Relaxed crystal structures

LiNdO2 (R-3m), relaxed in r2SCAN:
{"group": "R-3m", "cell": {"a": 3.529, "c": 15.254}, "sites": [["Li", "3a", 0, 0, 0], ["Nd", "3b", 0, 0, 0.5], ["O", "6c", 0, 0, 0.2474]]}

LiNdO2 (P3m1), relaxed in r2SCAN:
{"group": "P3m1", "cell": {"a": 3.578, "c": 5.35}, "sites": [["Nd", "1a", 0, 0, 0], ["O", "1b", "1/3", "2/3", 0.1992], ["O", "1c", "2/3", "1/3", 0.7498], ["Li", "1b", "1/3", "2/3", 0.5447]]}

LiNdO2 (P4/mmm), relaxed in r2SCAN:
{"group": "P4/mmm", "cell": {"a": 3.925, "c": 3.174}, "sites": [["Li", "1a", 0, 0, 0], ["Nd", "1d", 0.5, 0.5, 0.5], ["O", "2f", 0, 0.5, 0]]}

LiNdO2 (P-4m2), relaxed in r2SCAN:
{"group": "P-4m2", "cell": {"a": 3.909, "c": 3.386}, "sites": [["Li", "1a", 0, 0, 0], ["Nd", "1c", 0.5, 0.5, 0.5], ["O", "2g", 0, 0.5, 0.1371]]}

LiNdO2 (Pmmn), relaxed in r2SCAN:
{"group": "Pmmn", "origin": 2, "cell": {"a": 3.249, "b": 3.607, "c": 8.532}, "sites": [["Li", "2a", 0.25, 0.25, 0.0285], ["Nd", "2a", 0.25, 0.25, 0.6757], ["O", "2a", 0.25, 0.25, 0.3901], ["O", "2b", 0.25, 0.75, 0.118]]}

LiNdO2 (Cmcm), relaxed in r2SCAN:
{"group": "Cmcm", "cell": {"a": 3.318, "b": 17.637, "c": 3.638}, "sites": [["Li", "4c", 0, 0.0379, 0.25], ["Nd", "4c", 0, 0.3341, 0.25], ["O", "4c", 0, 0.1965, 0.25], ["O", "4c", 0, 0.9299, 0.25]]}

Nd2ZnO4 (I-4m2), relaxed in r2SCAN:
{"group": "I-4m2", "cell": {"a": 3.404, "c": 16.932}, "sites": [["Zn", "2a", 0, 0, 0], ["Nd", "4e", 0, 0, 0.3397], ["O", "4e", 0, 0, 0.1957], ["O", "4f", 0, 0.5, 0.0612]]}

LiNdO2 (I-4m2), relaxed in r2SCAN:
{"group": "I-4m2", "cell": {"a": 3.368, "c": 17.534}, "sites": [["Li", "2a", 0, 0, 0], ["Li", "2b", 0, 0, 0.5], ["Nd", "4e", 0, 0, 0.3374], ["O", "4e", 0, 0, 0.1982], ["O", "4f", 0, 0.5, 0.0608]]}

Nd2ZnO4 (Pmm2), relaxed in r2SCAN:
{"group": "Pmm2", "cell": {"a": 3.25, "b": 3.512, "c": 8.742}, "sites": [["Nd", "1a", 0, 0, 0], ["Nd", "1d", 0.5, 0.5, 0.3479], ["Zn", "1a", 0, 0, 0.657], ["O", "1a", 0, 0, 0.282], ["O", "1b", 0, 0.5, 0.5448], ["O", "1c", 0.5, 0, 0.7968], ["O", "1d", 0.5, 0.5, 0.0694]]}
